Relaxed structures from a DFT study of the coincidence interface of Al3Sc(111) with two sheets of graphene

They can include metastable forms and reference structures, such as a clean host or a free molecule. Learned potentials proposed many of the starting structures, and made any amorphous part.

A slab (Al36C64Sc12), relaxed in r2SCAN+rVV10 with the first 32 atoms held:
112
Lattice="8.6554 4.9972 0 -8.6554 4.9972 0 0 0 25.1062" pbc="T T F"
C -0.73 1.244 19.114
C 2.155 1.244 19.114
C -2.894 2.493 19.114
C -0.009 2.493 19.114
C 1.433 2.493 19.114
C 4.319 2.493 19.114
C -5.058 3.742 19.114
C -2.173 3.742 19.114
C -0.73 3.742 19.114
C 2.155 3.742 19.114
C 3.597 3.742 19.114
C 6.482 3.742 19.114
C -7.222 4.992 19.114
C -4.337 4.992 19.114
C -2.894 4.992 19.114
C -0.009 4.992 19.114
C 1.433 4.992 19.114
C 4.319 4.992 19.114
C 5.761 4.992 19.114
C 8.646 4.992 19.114
C -5.058 6.241 19.114
C -2.173 6.241 19.114
C -0.73 6.241 19.114
C 2.155 6.241 19.114
C 3.597 6.241 19.114
C 6.482 6.241 19.114
C -2.894 7.49 19.114
C -0.009 7.49 19.114
C 1.433 7.49 19.114
C 4.319 7.49 19.114
C -0.73 8.74 19.114
C 2.155 8.74 19.114
Al -0.674 1.111 4.826
Al -5.023 3.574 4.826
Al -2.096 3.574 4.826
Al 0.747 3.574 4.826
Al 3.674 3.574 4.826
Al -3.56 6.108 4.826
Al 2.211 6.109 4.826
Al -2.137 8.571 4.826
Al 0.789 8.571 4.826
Sc -6.445 6.085 4.957
Sc -0.675 6.085 4.956
Sc 5.096 6.085 4.957
Al -2.093 1.934 7.26
Al 0.745 1.934 7.26
Al -6.445 4.392 7.26
Sc -3.56 4.419 7.338
Al -0.675 4.392 7.26
Sc 2.21 4.419 7.338
Al 5.096 4.392 7.26
Al -4.979 6.931 7.26
Al -2.141 6.931 7.26
Al 0.791 6.931 7.26
Al 3.629 6.931 7.26
Sc -0.674 9.416 7.338
Sc -0.674 2.753 9.614
Sc -3.56 7.75 9.612
Sc 2.21 7.75 9.613
Al -3.56 2.778 9.699
Al 2.211 2.779 9.698
Al -7.909 5.239 9.7
Al -4.98 5.239 9.698
Al -2.139 5.239 9.698
Al 0.79 5.239 9.699
Al 3.631 5.239 9.698
Al 6.561 5.239 9.698
Al -0.674 7.776 9.698
Sc -6.445 6.085 12.028
Sc -0.675 6.085 12.026
Sc 5.096 6.084 12.027
Al -0.672 1.06 12.121
Al -4.977 3.599 12.117
Al -2.143 3.599 12.114
Al 0.791 3.6 12.121
Al 3.631 3.6 12.113
Al -3.56 6.057 12.112
Al 2.208 6.057 12.117
Al -2.094 8.597 12.111
Al 0.745 8.597 12.121
C -0.084 1.281 15.723
C 1.359 1.282 15.723
C -2.247 2.532 15.723
C -0.805 2.531 15.725
C 2.081 2.532 15.733
C 3.523 2.531 15.744
C -4.411 3.78 15.735
C -2.969 3.781 15.734
C -0.083 3.78 15.726
C 1.359 3.78 15.73
C 4.244 3.78 15.742
C 5.686 3.78 15.74
C -6.574 5.029 15.726
C -5.132 5.03 15.738
C -2.248 5.03 15.737
C -0.806 5.029 15.723
C 2.081 5.029 15.731
C 3.522 5.028 15.731
C 6.409 5.028 15.727
C 7.85 5.029 15.728
C -4.411 6.279 15.747
C -2.97 6.279 15.746
C -0.083 6.279 15.718
C 1.36 6.279 15.722
C 4.244 6.279 15.718
C 5.686 6.279 15.716
C -2.248 7.528 15.742
C -0.806 7.529 15.729
C 2.081 7.528 15.725
C 3.522 7.529 15.725
C -0.083 8.778 15.729
C 1.358 8.777 15.725

A slab (Al36C64Sc12), relaxed in r2SCAN+rVV10 with the first 32 atoms held:
112
Lattice="8.6554 4.9972 0 -8.6554 4.9972 0 0 0 25.1062" pbc="T T F"
C -0.718 1.222 19.114
C -2.882 2.471 19.114
C 0.003 2.471 19.114
C 1.445 2.471 19.114
C -5.046 3.72 19.114
C -2.161 3.72 19.114
C -0.718 3.72 19.114
C 2.167 3.72 19.114
C 3.609 3.72 19.114
C -7.21 4.97 19.114
C -4.325 4.97 19.114
C -2.882 4.97 19.114
C 0.003 4.97 19.114
C 1.445 4.97 19.114
C 4.331 4.97 19.114
C 5.773 4.97 19.114
C -6.489 6.219 19.114
C -5.046 6.219 19.114
C -2.161 6.219 19.114
C -0.718 6.219 19.114
C 2.167 6.219 19.114
C 3.609 6.219 19.114
C 6.494 6.219 19.114
C -4.325 7.468 19.114
C -2.882 7.468 19.114
C 0.003 7.468 19.114
C 1.445 7.468 19.114
C 4.331 7.468 19.114
C -2.161 8.718 19.114
C -0.718 8.718 19.114
C 2.167 8.718 19.114
C 0.003 9.967 19.114
Al -2.445 3.049 4.862
Al 0.399 3.049 4.862
Al 3.325 3.049 4.862
Al -3.908 5.583 4.862
Al 1.862 5.583 4.862
Al 7.632 5.583 4.862
Al -2.486 8.046 4.862
Al 0.44 8.046 4.862
Al 3.284 8.046 4.862
Sc -6.793 5.559 4.993
Sc -1.023 5.559 4.993
Sc 4.747 5.559 4.993
Al 0.396 1.409 7.296
Al -1.023 3.867 7.297
Al 4.747 3.866 7.296
Al -5.327 6.406 7.297
Al -2.489 6.406 7.296
Al 0.443 6.406 7.296
Al 3.281 6.406 7.296
Al 6.213 6.406 7.296
Al 1.862 8.864 7.296
Sc -3.908 3.894 7.375
Sc 1.862 3.893 7.375
Sc -1.023 8.891 7.375
Sc -1.023 2.228 9.649
Sc -3.908 7.225 9.65
Sc 1.862 7.225 9.648
Al 1.862 2.254 9.736
Al -5.328 4.714 9.735
Al -2.488 4.714 9.736
Al 0.442 4.714 9.735
Al 3.282 4.714 9.735
Al 6.211 4.714 9.735
Al -1.023 7.251 9.735
Al 4.747 7.251 9.735
Al 0.398 9.711 9.735
Al 7.631 5.531 12.148
Sc -6.793 5.559 12.065
Sc -1.023 5.56 12.065
Sc 4.747 5.559 12.065
Al -2.441 8.073 12.15
Al 0.396 8.072 12.147
Al 3.329 8.07 12.149
Al -2.488 3.077 12.156
Al 0.442 3.075 12.158
Al 3.279 3.072 12.154
Al -3.909 5.533 12.158
Al 1.863 5.533 12.15
C 2.884 2.378 15.75
C 4.325 4.874 15.746
C -6.494 6.124 15.748
C 5.047 6.125 15.744
C 0.718 1.127 15.755
C -1.444 2.376 15.755
C -0.002 2.377 15.755
C -3.609 3.626 15.757
C -2.166 3.625 15.752
C 0.72 3.625 15.757
C 2.162 3.626 15.758
C 5.048 3.625 15.755
C -5.772 4.874 15.755
C -4.329 4.875 15.757
C -1.445 4.875 15.751
C -0.001 4.875 15.759
C 2.882 4.875 15.756
C 7.211 4.875 15.767
C -3.609 6.124 15.756
C -2.166 6.125 15.759
C 0.719 6.125 15.771
C 2.162 6.124 15.767
C 6.491 6.124 15.754
C -4.329 7.373 15.756
C -1.444 7.374 15.772
C -0.002 7.374 15.779
C 2.883 7.374 15.766
C 4.325 7.375 15.755
C -2.165 8.623 15.769
C 0.719 8.623 15.777
C 2.161 8.622 15.769
C -0.002 9.871 15.771

A periodic cell (Al54C64Sc18), relaxed in r2SCAN+rVV10 with the first 44 atoms held:
136
Lattice="8.6554 4.9972 0 -8.6554 4.9972 0 0 0 22.6063" pbc="T T T"
Al -2.2 2.061 1.59
Al 0.738 2.064 1.581
Al -6.503 4.604 1.581
Al -0.728 4.604 1.581
Al 5.04 4.607 1.59
Al -5.082 7.057 1.581
Al -2.149 7.058 1.581
Al 0.686 7.061 1.581
Al 3.625 7.058 1.59
Sc -3.615 4.575 1.723
Sc 2.155 4.575 1.723
Sc 7.925 4.575 1.723
C -0.731 1.244 20.575
C 2.155 1.244 20.581
C -2.894 2.493 20.562
C -0.009 2.493 20.579
C 1.433 2.492 20.584
C 4.319 2.493 20.579
C -5.058 3.742 20.575
C -2.173 3.742 20.576
C -0.73 3.742 20.581
C 2.155 3.742 20.586
C 3.598 3.743 20.575
C 6.482 3.743 20.576
C -7.221 4.992 20.584
C -4.337 4.992 20.586
C -2.894 4.992 20.588
C -0.01 4.992 20.586
C 1.433 4.992 20.588
C 4.319 4.992 20.562
C 5.761 4.992 20.562
C 8.646 4.992 20.586
C -5.059 6.242 20.584
C -2.172 6.242 20.586
C -0.73 6.241 20.584
C 2.155 6.242 20.576
C 3.598 6.241 20.562
C 6.482 6.241 20.562
C -2.894 7.491 20.581
C -0.009 7.49 20.586
C 1.434 7.49 20.581
C 4.319 7.49 20.562
C -0.731 8.739 20.588
C 2.155 8.739 20.579
Al 0.734 0.424 4.025
Al -3.615 2.885 4.026
Al 2.155 2.884 4.025
Al -5.08 5.421 4.025
Al -2.151 5.421 4.025
Al 0.69 5.421 4.025
Al 3.619 5.421 4.026
Al 6.461 5.421 4.026
Al -0.73 7.881 4.025
Sc -0.73 2.91 4.089
Sc 5.04 2.909 4.089
Sc 2.154 7.907 4.089
Al -0.73 1.243 6.423
Sc 2.155 1.244 6.415
Al -5.057 3.743 6.423
Al -2.174 3.743 6.423
Al 0.714 3.744 6.423
Al 3.596 3.743 6.423
Al 6.484 3.743 6.423
Al -3.615 6.24 6.423
Sc -0.73 6.241 6.415
Al 2.155 6.24 6.423
Sc 5.04 6.241 6.415
Al 0.711 8.741 6.423
Al -2.174 2.076 8.784
Al 0.714 2.076 8.784
Al 3.596 2.076 8.784
Al -6.501 4.577 8.784
Sc -3.615 4.576 8.792
Al -0.73 4.577 8.784
Sc 2.155 4.576 8.792
Al 5.04 4.577 8.784
Sc 7.925 4.576 8.792
Al -2.172 7.074 8.784
Al 0.711 7.074 8.784
Al 3.599 7.074 8.784
Sc -0.73 2.91 11.118
Sc 5.04 2.91 11.118
Sc 2.155 7.907 11.118
Al 0.69 0.399 11.181
Al -3.615 2.935 11.181
Al 2.155 2.936 11.181
Al -5.036 5.396 11.181
Al -2.195 5.396 11.182
Al 0.735 5.396 11.182
Al 3.575 5.396 11.181
Al 6.505 5.396 11.181
Al -0.73 7.933 11.182
Sc 2.155 1.244 13.484
Sc -0.73 6.242 13.485
Sc 5.04 6.241 13.484
Al -0.73 1.214 13.617
Al -5.031 3.758 13.617
Al -2.199 3.758 13.625
Al 0.738 3.757 13.626
Al 3.571 3.758 13.617
Al 6.508 3.758 13.625
Al -3.616 6.212 13.626
Al 2.155 6.212 13.626
Al 0.687 8.755 13.627
C 0.665 1.238 17.227
C 2.109 1.238 17.22
C -1.498 2.488 17.234
C -0.056 2.488 17.235
C 2.83 2.489 17.227
C 4.273 2.488 17.236
C -3.661 3.737 17.237
C -2.219 3.737 17.241
C 0.666 3.737 17.24
C 2.108 3.738 17.237
C 4.994 3.736 17.235
C 6.436 3.737 17.24
C -5.825 4.985 17.227
C -4.382 4.986 17.238
C -1.498 4.987 17.249
C -0.056 4.986 17.248
C 2.829 4.986 17.236
C 4.272 4.985 17.226
C 7.158 4.986 17.236
C 8.6 4.986 17.237
C -3.662 6.235 17.241
C -2.219 6.235 17.25
C 0.666 6.235 17.247
C 2.109 6.235 17.239
C 4.994 6.236 17.216
C 6.437 6.235 17.226
C -1.498 7.485 17.249
C -0.056 7.485 17.248
C 2.829 7.485 17.233
C 4.272 7.486 17.226
C 0.666 8.734 17.24
C 2.108 8.734 17.235

A slab (Al54C64Sc18), relaxed in r2SCAN+rVV10 with the first 44 atoms held:
136
Lattice="8.6554 4.9972 0 -8.6554 4.9972 0 0 0 32.0176" pbc="T T F"
C -2.894 2.493 9.847
C 4.319 4.992 9.846
C 5.761 4.992 9.847
C 3.598 6.241 9.847
C 6.482 6.241 9.846
C 4.319 7.49 9.846
C -0.731 1.244 9.86
C 2.155 1.244 9.865
C -0.009 2.493 9.864
C 1.433 2.492 9.869
C 4.319 2.493 9.864
C -5.058 3.742 9.86
C -2.173 3.742 9.861
C -0.73 3.742 9.865
C 2.155 3.742 9.871
C 3.598 3.743 9.86
C 6.482 3.743 9.861
C -7.221 4.992 9.869
C -4.337 4.992 9.871
C -2.894 4.992 9.872
C -0.01 4.992 9.87
C 1.433 4.992 9.872
C 8.646 4.992 9.871
C -5.059 6.242 9.869
C -2.172 6.242 9.87
C -0.73 6.241 9.868
C 2.155 6.242 9.861
C -2.894 7.491 9.865
C -0.009 7.49 9.87
C 1.434 7.49 9.865
C -0.731 8.739 9.872
C 2.155 8.739 9.864
Al -2.2 2.061 13.481
Al 0.738 2.064 13.472
Al -6.503 4.604 13.472
Al -0.728 4.604 13.472
Al 5.04 4.607 13.481
Al -5.082 7.057 13.472
Al -2.149 7.058 13.472
Al 0.686 7.061 13.472
Al 3.625 7.058 13.481
Sc -3.615 4.575 13.613
Sc 2.155 4.575 13.613
Sc 7.925 4.575 13.613
C -0.052 0.069 6.508
C -2.216 1.318 6.506
C 0.669 1.318 6.507
C 2.112 1.318 6.508
C -4.38 2.568 6.506
C -1.494 2.568 6.506
C -0.052 2.568 6.508
C 2.833 2.568 6.507
C 4.276 2.568 6.507
C -6.543 3.817 6.508
C -3.658 3.817 6.507
C -2.216 3.817 6.507
C 0.669 3.817 6.508
C 2.112 3.817 6.508
C 4.997 3.817 6.506
C 6.44 3.817 6.507
C -5.822 5.066 6.507
C -4.38 5.066 6.508
C -1.494 5.066 6.507
C -0.052 5.066 6.508
C 2.833 5.066 6.507
C 4.276 5.066 6.506
C 7.161 5.066 6.506
C -3.658 6.316 6.507
C -2.216 6.316 6.508
C 0.669 6.316 6.507
C 2.112 6.316 6.507
C 4.997 6.316 6.505
C -1.494 7.565 6.507
C -0.052 7.565 6.508
C 2.833 7.565 6.506
C 0.669 8.814 6.508
Al 0.735 0.424 15.917
Al -3.615 2.884 15.917
Al 2.155 2.884 15.917
Al -5.08 5.421 15.917
Al -2.15 5.421 15.917
Al 0.69 5.421 15.917
Al 3.619 5.421 15.917
Al 6.461 5.421 15.917
Al -0.73 7.881 15.917
Sc -0.73 2.91 15.981
Sc 5.04 2.909 15.981
Sc 2.154 7.907 15.981
Al -0.73 1.243 18.316
Sc 2.155 1.244 18.306
Al -5.057 3.743 18.316
Al -2.174 3.743 18.316
Al 0.714 3.743 18.316
Al 3.597 3.743 18.316
Al 6.483 3.743 18.316
Al -3.615 6.24 18.316
Sc -0.73 6.241 18.306
Al 2.155 6.24 18.316
Sc 5.04 6.241 18.307
Al 0.711 8.74 18.316
Al -2.173 2.076 20.676
Al 0.713 2.077 20.676
Al 3.597 2.076 20.676
Al -6.501 4.576 20.676
Sc -3.615 4.575 20.686
Al -0.73 4.576 20.676
Sc 2.155 4.575 20.686
Al 5.04 4.576 20.676
Sc 7.925 4.575 20.686
Al -2.172 7.074 20.676
Al 0.712 7.074 20.676
Al 3.598 7.074 20.676
Sc -0.73 2.91 23.014
Sc 5.04 2.91 23.014
Sc 2.155 7.907 23.014
Al 0.689 0.398 23.074
Al -3.615 2.937 23.074
Al 2.155 2.937 23.074
Al -5.035 5.395 23.074
Al -2.196 5.395 23.074
Al 0.736 5.395 23.074
Al 3.574 5.395 23.074
Al 6.506 5.395 23.074
Al -0.73 7.934 23.074
Sc 2.155 1.244 25.36
Sc -0.73 6.241 25.36
Sc 5.04 6.241 25.36
Al -0.73 1.218 25.53
Al -5.035 3.755 25.53
Al -2.195 3.755 25.53
Al 0.735 3.756 25.53
Al 3.575 3.756 25.53
Al 6.505 3.756 25.53
Al -3.615 6.215 25.53
Al 2.155 6.215 25.53
Al 0.69 8.753 25.53

A slab (Al54C64Sc18), relaxed in r2SCAN+rVV10 with the first 44 atoms held:
136
Lattice="8.6554 4.9972 0 -8.6554 4.9972 0 0 0 33.3047" pbc="T T F"
C -0.731 1.244 13.591
C 2.155 1.244 13.597
C -2.894 2.493 13.578
C -0.009 2.493 13.595
C 1.433 2.492 13.6
C 4.319 2.493 13.595
C -5.058 3.742 13.591
C -2.173 3.742 13.592
C -0.73 3.742 13.597
C 2.155 3.742 13.602
C 3.598 3.743 13.591
C 6.482 3.743 13.592
C -7.221 4.992 13.6
C -4.337 4.992 13.602
C -2.894 4.992 13.604
C -0.01 4.992 13.602
C 1.433 4.992 13.604
C 4.319 4.992 13.578
C 5.761 4.992 13.578
C 8.646 4.992 13.602
C -5.059 6.242 13.6
C -2.172 6.242 13.602
C -0.73 6.241 13.6
C 2.155 6.242 13.592
C 3.598 6.241 13.578
C 6.482 6.241 13.578
C -2.894 7.491 13.597
C -0.009 7.49 13.602
C 1.434 7.49 13.597
C 4.319 7.49 13.578
C -0.731 8.739 13.604
C 2.155 8.739 13.595
Al -2.2 2.061 17.212
Al 0.738 2.064 17.203
Al -6.503 4.604 17.203
Al -0.728 4.604 17.204
Al 5.04 4.607 17.212
Al -5.082 7.057 17.203
Al -2.149 7.058 17.204
Al 0.686 7.061 17.204
Al 3.625 7.058 17.212
Sc -3.615 4.575 17.345
Sc 2.155 4.575 17.345
Sc 7.925 4.575 17.345
Al -0.772 1.208 6.897
Al -5.103 3.706 6.897
Al 3.555 3.703 6.896
Al -2.207 3.721 6.973
Al 0.663 3.72 6.974
Al -3.643 6.205 6.975
Al 2.096 6.204 6.968
Al -2.207 8.689 6.969
Al 0.662 8.691 6.97
Sc -6.544 6.204 7.689
Sc 4.997 6.204 7.676
Sc -0.77 6.207 7.987
C -1.489 4.959 10.211
C -0.041 4.959 10.211
C 4.281 4.959 10.25
C -6.535 6.214 10.247
C -2.213 6.213 10.211
C 0.683 6.213 10.211
C 5.005 6.214 10.243
C 6.454 6.214 10.249
C -1.489 7.468 10.211
C -0.041 7.468 10.211
C 4.281 7.468 10.249
C 0.672 1.216 10.251
C -1.486 2.468 10.265
C -0.044 2.468 10.266
C 2.844 2.47 10.251
C -3.648 3.717 10.266
C -2.21 3.71 10.254
C 0.68 3.71 10.255
C 2.118 3.717 10.267
C 5.007 3.713 10.266
C -5.811 4.96 10.251
C -4.369 4.965 10.266
C 2.839 4.965 10.266
C 7.17 4.962 10.266
C -3.656 6.214 10.255
C 2.126 6.214 10.255
C -4.369 7.462 10.266
C 2.839 7.462 10.266
C -2.21 8.717 10.255
C 0.68 8.717 10.255
C 2.118 8.71 10.266
C -0.044 9.959 10.267
Al 0.733 0.423 19.644
Al -3.615 2.886 19.645
Al 2.155 2.886 19.644
Al -5.079 5.42 19.644
Al -2.152 5.42 19.644
Al 0.691 5.42 19.644
Al 3.618 5.42 19.645
Al 6.462 5.42 19.645
Al -0.731 7.883 19.644
Sc -0.73 2.91 19.695
Sc 5.04 2.909 19.695
Sc 2.154 7.907 19.695
Al -0.73 1.243 22.034
Sc 2.155 1.244 22.036
Al -5.058 3.743 22.034
Al -2.173 3.743 22.034
Al 0.713 3.743 22.034
Al 3.597 3.743 22.034
Al 6.483 3.743 22.034
Al -3.616 6.24 22.034
Sc -0.73 6.241 22.037
Al 2.155 6.241 22.034
Sc 5.04 6.241 22.037
Al 0.711 8.74 22.034
Al -2.194 2.065 24.426
Al 0.733 2.065 24.426
Al 3.576 2.065 24.426
Al -6.501 4.6 24.426
Sc -3.615 4.575 24.373
Al -0.73 4.6 24.426
Sc 2.155 4.575 24.373
Al 5.04 4.6 24.426
Sc 7.925 4.575 24.373
Al -2.152 7.062 24.426
Al 0.691 7.062 24.426
Al 3.618 7.062 24.426
Sc -0.73 2.91 26.717
Sc 5.04 2.91 26.717
Sc 2.155 7.907 26.717
Al 0.736 0.425 26.867
Al -3.615 2.882 26.868
Al 2.155 2.882 26.867
Al -5.082 5.422 26.867
Al -2.149 5.422 26.867
Al 0.688 5.422 26.867
Al 3.622 5.422 26.868
Al 6.458 5.422 26.868
Al -0.73 7.879 26.867
